Relaxed structures: amorphous Al0.5La0.5O1.09N0.27 on 4H-SiC

The learned potential PET-MAD made the insulator by melting and quenching. DFT then relaxed each cell, the stacks only partly.

A periodic stack with two interfaces, and hydrogen caps where the channel is cut (Al21C120H24La21N14O54Si120), relaxed in r2SCAN:
374
Lattice="9.2284 5.328 0 -9.2284 5.328 0 0 0 45.7101" pbc="T T T"
Si -1.536 2.687 0.023
Si 1.558 2.71 0.011
Si -6.15 5.339 0.019
Si -3.077 5.336 0.034
Si -1.543 7.999 0.027
Si 3.068 5.353 0.35
C 0.017 1.824 0.624
C 3.067 1.788 0.638
C 4.625 4.442 0.579
C -7.697 4.474 0.623
C -4.617 4.451 0.637
C -1.544 4.46 0.629
C 1.51 4.481 0.627
C 7.671 4.46 0.599
C -3.09 7.114 0.643
C -0.005 7.119 0.624
C 3.076 7.143 0.587
C -3.076 1.789 0.651
Si -3.072 1.78 2.513
Si 0.006 1.781 2.504
Si -7.696 4.447 2.501
Si -4.609 4.439 2.513
Si -1.54 4.447 2.504
Si 1.521 4.448 2.543
Si 4.625 4.435 2.537
Si 7.69 4.446 2.495
Si -6.155 7.097 2.517
Si -3.08 7.099 2.518
Si -0.004 7.105 2.495
Si 3.076 7.117 2.533
C -1.538 0.888 3.142
C 1.538 0.888 3.142
C -6.152 3.552 3.142
C -3.076 3.552 3.142
C 0 3.552 3.142
C 3.076 3.552 3.142
C 6.152 3.552 3.142
C -4.614 6.216 3.142
C -1.538 6.216 3.142
C 1.538 6.216 3.142
C 4.614 6.216 3.142
C 0 8.88 3.142
Si -1.538 0.888 5.036
Si 1.538 0.888 5.036
Si -6.152 3.552 5.036
Si -3.076 3.552 5.036
Si 0 3.552 5.036
Si 3.076 3.552 5.036
Si 6.152 3.552 5.036
Si -4.614 6.216 5.036
Si -1.538 6.216 5.036
Si 1.538 6.216 5.036
Si 4.614 6.216 5.036
Si 0 8.88 5.036
C -3.076 1.776 5.666
C 0 1.776 5.666
C 3.076 1.776 5.666
C -7.69 4.44 5.666
C -4.614 4.44 5.666
C -1.538 4.44 5.666
C 1.538 4.44 5.666
C 4.614 4.44 5.666
C 7.69 4.44 5.666
C -3.076 7.104 5.666
C 0 7.104 5.666
C 3.076 7.104 5.666
Si -3.076 1.776 7.554
Si 0 1.776 7.554
Si 3.076 1.776 7.554
Si -7.69 4.44 7.554
Si -4.614 4.44 7.554
Si -1.538 4.44 7.554
Si 1.538 4.44 7.554
Si 4.614 4.44 7.554
Si 7.69 4.44 7.554
Si -3.076 7.104 7.554
Si 0 7.104 7.554
Si 3.076 7.104 7.554
C 0 0 8.178
C -4.614 2.664 8.178
C -1.538 2.664 8.178
C 1.538 2.664 8.178
C 4.614 2.664 8.178
C -6.152 5.328 8.178
C -3.076 5.328 8.178
C 0 5.328 8.178
C 3.076 5.328 8.178
C 6.152 5.328 8.178
C -1.538 7.992 8.178
C 1.538 7.992 8.178
Si 0 0 10.071
Si -4.614 2.664 10.071
Si -1.538 2.664 10.071
Si 1.538 2.664 10.071
Si 4.614 2.664 10.071
Si -6.152 5.328 10.071
Si -3.076 5.328 10.071
Si 0 5.328 10.071
Si 3.076 5.328 10.071
Si 6.152 5.328 10.071
Si -1.538 7.992 10.071
Si 1.538 7.992 10.071
C -3.076 1.776 10.702
C 0 1.776 10.702
C 3.076 1.776 10.702
C -7.69 4.44 10.702
C -4.614 4.44 10.702
C -1.538 4.44 10.702
C 1.538 4.44 10.702
C 4.614 4.44 10.702
C 7.69 4.44 10.702
C -3.076 7.104 10.702
C 0 7.104 10.702
C 3.076 7.104 10.702
H -3.076 1.776 11.772
H 0 1.776 11.772
H 3.076 1.776 11.772
H -7.69 4.44 11.772
H -4.614 4.44 11.772
H -1.538 4.44 11.772
H 1.538 4.44 11.772
H 4.614 4.44 11.772
H 7.69 4.44 11.772
H -3.076 7.104 11.772
H 0 7.104 11.772
H 3.076 7.104 11.772
H -3.076 1.776 15.632
H 0 1.776 15.632
H 3.076 1.776 15.632
H -7.69 4.44 15.632
H -4.614 4.44 15.632
H -1.538 4.44 15.632
H 1.538 4.44 15.632
H 4.614 4.44 15.632
H 7.69 4.44 15.632
H -3.076 7.104 15.632
H 0 7.104 15.632
H 3.076 7.104 15.632
C -3.076 1.776 16.702
C 0 1.776 16.702
C 3.076 1.776 16.702
C -7.69 4.44 16.702
C -4.614 4.44 16.702
C -1.538 4.44 16.702
C 1.538 4.44 16.702
C 4.614 4.44 16.702
C 7.69 4.44 16.702
C -3.076 7.104 16.702
C 0 7.104 16.702
C 3.076 7.104 16.702
Si 0 0 17.333
Si -4.614 2.664 17.333
Si -1.538 2.664 17.333
Si 1.538 2.664 17.333
Si 4.614 2.664 17.333
Si -6.152 5.328 17.333
Si -3.076 5.328 17.333
Si 0 5.328 17.333
Si 3.076 5.328 17.333
Si 6.152 5.328 17.333
Si -1.538 7.992 17.333
Si 1.538 7.992 17.333
C 0 0 19.227
C -4.614 2.664 19.227
C -1.538 2.664 19.227
C 1.538 2.664 19.227
C 4.614 2.664 19.227
C -6.152 5.328 19.227
C -3.076 5.328 19.227
C 0 5.328 19.227
C 3.076 5.328 19.227
C 6.152 5.328 19.227
C -1.538 7.992 19.227
C 1.538 7.992 19.227
Si -3.076 1.776 19.85
Si 0 1.776 19.85
Si 3.076 1.776 19.85
Si -7.69 4.44 19.85
Si -4.614 4.44 19.85
Si -1.538 4.44 19.85
Si 1.538 4.44 19.85
Si 4.614 4.44 19.85
Si 7.69 4.44 19.85
Si -3.076 7.104 19.85
Si 0 7.104 19.85
Si 3.076 7.104 19.85
C -3.076 1.776 21.738
C 0 1.776 21.738
C 3.076 1.776 21.738
C -7.69 4.44 21.738
C -4.614 4.44 21.738
C -1.538 4.44 21.738
C 1.538 4.44 21.738
C 4.614 4.44 21.738
C 7.69 4.44 21.738
C -3.076 7.104 21.738
C 0 7.104 21.738
C 3.076 7.104 21.738
Si -1.538 0.888 22.369
Si 1.538 0.888 22.369
Si -6.152 3.552 22.369
Si -3.076 3.552 22.369
Si 0 3.552 22.369
Si 3.076 3.552 22.369
Si 6.152 3.552 22.369
Si -4.614 6.216 22.369
Si -1.538 6.216 22.369
Si 1.538 6.216 22.369
Si 4.614 6.216 22.369
Si 0 8.88 22.369
C -1.538 0.888 24.262
C 1.538 0.888 24.262
C -6.152 3.552 24.262
C -3.076 3.552 24.262
C 0 3.552 24.262
C 3.076 3.552 24.262
C 6.152 3.552 24.262
C -4.614 6.216 24.262
C -1.538 6.216 24.262
C 1.538 6.216 24.262
C 4.614 6.216 24.262
C 0 8.88 24.262
Si -3.07 1.776 24.892
Si -0.002 1.766 24.901
Si -4.608 4.44 24.906
Si -1.534 4.434 24.916
Si 1.536 4.437 24.884
Si 4.614 4.435 24.871
Si 7.689 4.444 24.876
Si -6.148 7.096 24.884
Si -3.079 7.088 24.89
Si -0.002 7.099 24.886
Si 3.075 7.099 24.883
Si 1.541 9.763 24.901
C 4.625 4.413 26.742
C 0.002 1.727 26.803
C -3.056 1.766 26.781
C -4.594 4.43 26.802
C -1.514 4.408 26.814
C 1.541 4.415 26.766
C -6.149 7.071 26.76
C -3.077 7.055 26.774
C -0.005 7.096 26.769
C 3.076 7.078 26.759
C 1.549 9.74 26.802
C -1.549 9.76 26.766
Si 1.536 2.627 27.34
Si 3.09 5.293 27.347
Si 6.142 5.329 27.333
Si -1.555 7.968 27.315
Si -6.133 5.303 27.418
Si -4.612 7.942 27.403
Si 1.544 7.961 27.39
Si 4.622 7.976 27.403
Si -0.003 10.598 27.432
Si -1.513 2.628 27.477
Si -3.036 5.286 27.473
Si 0.012 5.318 27.454
O 1.644 2.623 28.996
O 1.525 7.807 29.042
O -1.719 8.101 28.957
O -1.433 2.6 29.107
N 4.601 2.703 29.117
O -2.959 5.205 29.121
N 3.123 5.25 29.148
O -6.128 5.304 29.07
O 5.994 5.26 29.066
N 4.632 7.868 29.084
O -0.007 10.456 29.077
N 0.129 5.415 29.158
Al 3.065 3.444 29.711
Al 6.081 3.528 29.67
Al 1.644 6.156 29.752
Al 4.594 6.237 29.768
La -4.582 4.182 30.539
La -7.798 6.022 30.517
La -1.157 4.272 30.583
La -0.252 8.197 30.762
O 2.734 3.053 31.341
O -2.675 9.04 31.32
O 1.564 6.501 31.511
O 4.446 6.478 31.519
O 2.678 9.027 31.634
O -1.352 6.403 32.014
Al 2.99 7.362 32.158
O -0.142 10.003 32.183
O -2.606 3.016 32.479
La 6.794 5.861 32.523
O 0.8 1.709 32.721
Al 2.119 2.858 32.921
La -3.26 7.44 33.017
Al -8.759 5.492 33.607
O 3.58 2.097 33.733
La 0.184 6.104 33.881
O 3.149 7.178 33.907
O 5.866 4.322 33.979
Al -2.941 3.709 34.069
N 1.559 4.149 34.05
N -4.554 4.625 34.12
Al -5.89 5.775 34.28
O 8.2 5.854 34.504
O -1.421 4.303 34.746
La 3.707 4.805 34.674
O -2.021 7.232 34.84
N -7.508 5.433 34.88
Al -5.332 3.091 34.981
O -3.623 2.521 35.392
La 0.169 2.553 35.375
O 0.48 7.193 35.879
La -1.826 9.237 36.009
O 3.001 8.447 36.474
O 3.061 5.711 36.586
La -1.704 5.596 36.833
Al 1.92 7.05 36.881
O 5.188 3.969 37.116
Al -3.239 2.611 37.186
O -1.511 2.249 37.349
La -7.767 4.855 37.288
O 1.206 1.982 37.463
Al 4.209 5.272 37.846
O -3.381 4.178 37.96
N 0.064 4.666 37.983
O -0.715 9.876 37.956
O -2.114 7.455 38.144
O 5.148 6.731 38.175
Al -0.13 2.909 38.289
Al -3.571 8.33 38.623
N 1.64 7.128 38.664
O 3.069 4.589 39.068
O -4.579 6.989 39.097
Al 1.321 5.334 39.189
O -6.887 5.006 39.368
La 2.464 1.953 39.718
La 7.333 6.013 39.691
La 3.45 8.194 39.822
O -0.052 2.246 39.9
N 5.713 4.253 39.942
La -0.331 7.868 39.9
La -3.26 5.4 40.115
Al 4.076 4.748 40.566
N 0.879 5.036 40.958
O 3.947 6.349 41.182
O -0.842 9.784 41.211
O 1.631 8.051 41.306
O -2.359 2.068 41.644
O -4.772 4.597 41.612
N -2.041 6.775 41.554
O 3.695 3.621 41.846
O 1.996 1.588 41.953
La -0.102 3.198 42.175
La -2.853 8.96 42.307
La -7.967 4.674 42.444
La 2.005 6.186 42.624
Al 3.072 2.477 43.033
Al -1.595 6.248 43.242
Al -3.008 1.869 43.254
Al -4.58 4.48 43.326
N -4.464 2.768 43.947
N -0.137 5.338 43.888
O -3.107 5.37 44.048
O 6.095 5.525 44.018
O -0.061 0.119 44.091
O -1.608 2.614 44.113
O 1.737 2.939 44.107
O -5.981 5.351 44.077
O -1.643 7.843 44.114
O -4.694 7.918 44.062
O 1.516 8.105 44.069
Si -4.577 2.688 45.64
Si -0.047 5.361 45.579
Si -0.013 0.047 45.681
Si 6.164 5.385 45.669
Si -4.627 7.96 45.697
Si 1.493 8.044 45.67

A periodic stack with two interfaces, and hydrogen caps where the channel is cut (Al21C120H24La21N14O54Si120), relaxed in r2SCAN:
374
Lattice="9.2284 5.328 0 -9.2284 5.328 0 0 0 46.4199" pbc="T T T"
Si 1.596 2.659 0.026
Si -6.116 5.377 0.036
Si -4.599 7.958 0.031
Si -1.521 7.989 0.031
Si 3.076 5.315 0.446
C -3.05 1.797 0.573
C 0.031 1.78 0.573
C -7.658 4.434 0.589
C -1.518 4.448 0.609
C 4.641 4.441 0.604
C -4.589 4.46 0.604
C 7.707 4.454 0.623
C -3.054 7.11 0.639
C 0.018 7.095 0.619
C 3.101 7.117 0.615
C 3.098 1.791 0.708
C 1.533 4.43 0.67
Si -3.063 1.783 2.471
Si 0.003 1.771 2.482
Si -4.601 4.443 2.495
Si -1.54 4.443 2.486
Si 4.628 4.437 2.548
Si 7.694 4.449 2.496
Si -6.149 7.1 2.545
Si -3.072 7.097 2.511
Si -0.004 7.103 2.502
Si 1.537 9.767 2.492
Si 1.526 4.431 2.569
Si 3.081 7.116 2.552
C -1.538 0.888 3.142
C 1.538 0.888 3.142
C -6.152 3.552 3.142
C -3.076 3.552 3.142
C 0 3.552 3.142
C 3.076 3.552 3.142
C 6.152 3.552 3.142
C -4.614 6.216 3.142
C -1.538 6.216 3.142
C 1.538 6.216 3.142
C 4.614 6.216 3.142
C 0 8.88 3.142
Si -1.538 0.888 5.036
Si 1.538 0.888 5.036
Si -6.152 3.552 5.036
Si -3.076 3.552 5.036
Si 0 3.552 5.036
Si 3.076 3.552 5.036
Si 6.152 3.552 5.036
Si -4.614 6.216 5.036
Si -1.538 6.216 5.036
Si 1.538 6.216 5.036
Si 4.614 6.216 5.036
Si 0 8.88 5.036
C -3.076 1.776 5.666
C 0 1.776 5.666
C 3.076 1.776 5.666
C -7.69 4.44 5.666
C -4.614 4.44 5.666
C -1.538 4.44 5.666
C 1.538 4.44 5.666
C 4.614 4.44 5.666
C 7.69 4.44 5.666
C -3.076 7.104 5.666
C 0 7.104 5.666
C 3.076 7.104 5.666
Si -3.076 1.776 7.554
Si 0 1.776 7.554
Si 3.076 1.776 7.554
Si -7.69 4.44 7.554
Si -4.614 4.44 7.554
Si -1.538 4.44 7.554
Si 1.538 4.44 7.554
Si 4.614 4.44 7.554
Si 7.69 4.44 7.554
Si -3.076 7.104 7.554
Si 0 7.104 7.554
Si 3.076 7.104 7.554
C 0 0 8.178
C -4.614 2.664 8.178
C -1.538 2.664 8.178
C 1.538 2.664 8.178
C 4.614 2.664 8.178
C -6.152 5.328 8.178
C -3.076 5.328 8.178
C 0 5.328 8.178
C 3.076 5.328 8.178
C 6.152 5.328 8.178
C -1.538 7.992 8.178
C 1.538 7.992 8.178
Si 0 0 10.071
Si -4.614 2.664 10.071
Si -1.538 2.664 10.071
Si 1.538 2.664 10.071
Si 4.614 2.664 10.071
Si -6.152 5.328 10.071
Si -3.076 5.328 10.071
Si 0 5.328 10.071
Si 3.076 5.328 10.071
Si 6.152 5.328 10.071
Si -1.538 7.992 10.071
Si 1.538 7.992 10.071
C -3.076 1.776 10.702
C 0 1.776 10.702
C 3.076 1.776 10.702
C -7.69 4.44 10.702
C -4.614 4.44 10.702
C -1.538 4.44 10.702
C 1.538 4.44 10.702
C 4.614 4.44 10.702
C 7.69 4.44 10.702
C -3.076 7.104 10.702
C 0 7.104 10.702
C 3.076 7.104 10.702
H -3.076 1.776 11.772
H 0 1.776 11.772
H 3.076 1.776 11.772
H -7.69 4.44 11.772
H -4.614 4.44 11.772
H -1.538 4.44 11.772
H 1.538 4.44 11.772
H 4.614 4.44 11.772
H 7.69 4.44 11.772
H -3.076 7.104 11.772
H 0 7.104 11.772
H 3.076 7.104 11.772
H -3.076 1.776 15.632
H 0 1.776 15.632
H 3.076 1.776 15.632
H -7.69 4.44 15.632
H -4.614 4.44 15.632
H -1.538 4.44 15.632
H 1.538 4.44 15.632
H 4.614 4.44 15.632
H 7.69 4.44 15.632
H -3.076 7.104 15.632
H 0 7.104 15.632
H 3.076 7.104 15.632
C -3.076 1.776 16.702
C 0 1.776 16.702
C 3.076 1.776 16.702
C -7.69 4.44 16.702
C -4.614 4.44 16.702
C -1.538 4.44 16.702
C 1.538 4.44 16.702
C 4.614 4.44 16.702
C 7.69 4.44 16.702
C -3.076 7.104 16.702
C 0 7.104 16.702
C 3.076 7.104 16.702
Si 0 0 17.333
Si -4.614 2.664 17.333
Si -1.538 2.664 17.333
Si 1.538 2.664 17.333
Si 4.614 2.664 17.333
Si -6.152 5.328 17.333
Si -3.076 5.328 17.333
Si 0 5.328 17.333
Si 3.076 5.328 17.333
Si 6.152 5.328 17.333
Si -1.538 7.992 17.333
Si 1.538 7.992 17.333
C 0 0 19.227
C -4.614 2.664 19.227
C -1.538 2.664 19.227
C 1.538 2.664 19.227
C 4.614 2.664 19.227
C -6.152 5.328 19.227
C -3.076 5.328 19.227
C 0 5.328 19.227
C 3.076 5.328 19.227
C 6.152 5.328 19.227
C -1.538 7.992 19.227
C 1.538 7.992 19.227
Si -3.076 1.776 19.85
Si 0 1.776 19.85
Si 3.076 1.776 19.85
Si -7.69 4.44 19.85
Si -4.614 4.44 19.85
Si -1.538 4.44 19.85
Si 1.538 4.44 19.85
Si 4.614 4.44 19.85
Si 7.69 4.44 19.85
Si -3.076 7.104 19.85
Si 0 7.104 19.85
Si 3.076 7.104 19.85
C -3.076 1.776 21.738
C 0 1.776 21.738
C 3.076 1.776 21.738
C -7.69 4.44 21.738
C -4.614 4.44 21.738
C -1.538 4.44 21.738
C 1.538 4.44 21.738
C 4.614 4.44 21.738
C 7.69 4.44 21.738
C -3.076 7.104 21.738
C 0 7.104 21.738
C 3.076 7.104 21.738
Si -1.538 0.888 22.369
Si 1.538 0.888 22.369
Si -6.152 3.552 22.369
Si -3.076 3.552 22.369
Si 0 3.552 22.369
Si 3.076 3.552 22.369
Si 6.152 3.552 22.369
Si -4.614 6.216 22.369
Si -1.538 6.216 22.369
Si 1.538 6.216 22.369
Si 4.614 6.216 22.369
Si 0 8.88 22.369
C -1.538 0.888 24.262
C 1.538 0.888 24.262
C -6.152 3.552 24.262
C -3.076 3.552 24.262
C 0 3.552 24.262
C 3.076 3.552 24.262
C 6.152 3.552 24.262
C -4.614 6.216 24.262
C -1.538 6.216 24.262
C 1.538 6.216 24.262
C 4.614 6.216 24.262
C 0 8.88 24.262
Si 0.006 1.775 24.877
Si 3.073 1.777 24.902
Si -4.616 4.447 24.891
Si -1.542 4.449 24.89
Si 1.533 4.432 24.901
Si 4.617 4.443 24.907
Si 7.681 4.441 24.89
Si -3.078 7.094 24.915
Si -0.003 7.098 24.901
Si 3.065 7.094 24.869
Si 6.149 7.096 24.881
Si 1.534 9.767 24.875
C 3.033 7.075 26.741
C -0.006 1.768 26.765
C 3.065 1.771 26.804
C -4.644 4.442 26.794
C -1.559 4.445 26.758
C 1.512 4.414 26.81
C 7.659 4.439 26.768
C 4.602 4.45 26.804
C -3.088 7.075 26.816
C -0.016 7.091 26.785
C 6.131 7.099 26.763
C 1.52 9.771 26.75
Si -1.561 2.677 27.295
Si 4.574 7.975 27.286
Si 1.522 2.642 27.442
Si -6.183 5.321 27.377
Si 3.046 5.303 27.352
Si -1.551 7.981 27.364
Si 1.505 8.001 27.413
Si -0.027 10.636 27.352
Si 4.625 2.675 27.467
Si -3.087 5.284 27.489
Si -0.044 5.319 27.483
Si 6.129 5.335 27.516
O -1.477 2.603 28.935
O 4.437 7.876 28.912
O -1.519 8.088 29.012
N 4.54 2.704 29.144
O -3.052 5.103 29.114
O -6.345 5.416 29.1
O 2.891 5.382 29.102
N 1.636 8.126 29.103
N -0.017 10.64 29.117
N -0.034 5.265 29.177
N 6.19 5.302 29.237
N 1.484 2.6 29.292
Al -0.182 1.731 29.717
Al 2.993 7.144 29.682
Al -6.015 7.06 29.819
Al -1.532 9.705 29.782
Al 1.483 9.755 29.84
Al 1.382 4.438 29.876
La -3.182 2.911 30.545
La -1.476 6.298 30.644
La 4.744 4.3 30.806
O 3.748 7.043 31.209
O -0.902 1.728 31.359
O -5.732 7.187 31.537
O 1.613 4.488 31.611
O -7.91 4.602 31.573
N -1.53 9.37 31.603
O 0.559 7.122 31.794
O -2.659 4.568 32.078
Al 0.14 8.761 32.327
Al 7.488 5.712 32.392
O 5.756 6.094 32.462
La 1.49 1.718 32.633
Al 1.256 5.816 32.813
Al 4.167 6.845 32.875
O 2.787 6.139 33.704
O -4.68 2.894 33.84
La -1.314 3.5 33.846
La -4.512 5.182 33.849
O -0.206 5.522 33.774
O -1.005 0.915 33.888
O -6.672 5.782 34.087
O 0.076 8.666 34.089
O 0.962 3.062 34.426
O -2.653 4.74 35.212
La -1.285 6.87 35.453
La 1.515 9.729 35.538
La 3.743 7.214 36.01
Al 1.316 2.663 36.053
O -5.374 4.334 36.101
La 7.706 5.622 36.095
O -3.947 7.011 36.173
O 5.166 5.489 36.502
N 0.755 1.048 36.607
N -2.437 2.339 36.862
Al -2.276 4.144 36.917
O -0.714 8.709 36.936
N -0.818 5.259 37.1
Al -4.627 5.612 37.09
N 2.088 3.828 37.192
O 1.517 6.98 37.269
Al 0.917 5.264 37.503
La 4.634 3.496 37.669
Al 5.78 6.617 37.958
O -3.367 4.935 38.11
O -5.851 6.378 38.096
Al -7.644 6.022 38.202
Al 0.462 8.252 38.177
O 1.513 9.62 38.413
O 4.221 7.115 38.508
O 6.576 5.292 38.759
Al 1.824 3.403 39.06
O 0.896 4.897 39.307
O 1.238 1.802 39.518
La -1.548 5.774 39.657
O 0.112 7.466 39.693
N 3.483 3.631 39.768
La 2.574 6.607 40.017
La -5.497 6.456 40.529
O -3.259 7.05 40.535
La 6.999 5.452 40.977
Al 3.494 4.074 41.504
O 4.716 5.433 41.681
O -1.712 2.166 41.816
O -1.45 5.344 42.128
O 2.586 7.643 42.085
N 2.007 4.822 42.332
O -4.825 5.009 42.279
O 4.043 2.689 42.468
O -1.385 9.17 42.469
O 1.932 1.273 42.596
La 0.294 2.962 42.893
La 0.483 6.521 42.948
La -3.007 7.175 42.941
La -3.079 3.656 43.097
La -7.005 4.313 43.151
La 3.898 5.945 43.717
Al 3.107 1.914 43.881
Al -1.525 9.748 44.123
N 6.148 5.252 44.608
O -4.678 2.705 44.74
O -1.432 2.774 44.704
O -3.011 5.411 44.742
O -0.026 10.502 44.736
O 1.797 2.737 44.828
O 0.178 5.221 44.785
O -6.112 5.626 44.84
O -4.692 7.878 44.839
O 1.624 7.856 44.756
O -1.495 8.057 44.809
Si -1.498 2.693 46.32
Si 6.186 5.357 46.297
Si -4.571 2.704 46.377
Si -9.199 5.32 46.382
Si 0.009 5.321 46.38
Si -3.038 5.351 46.359
Si 1.535 7.975 46.376
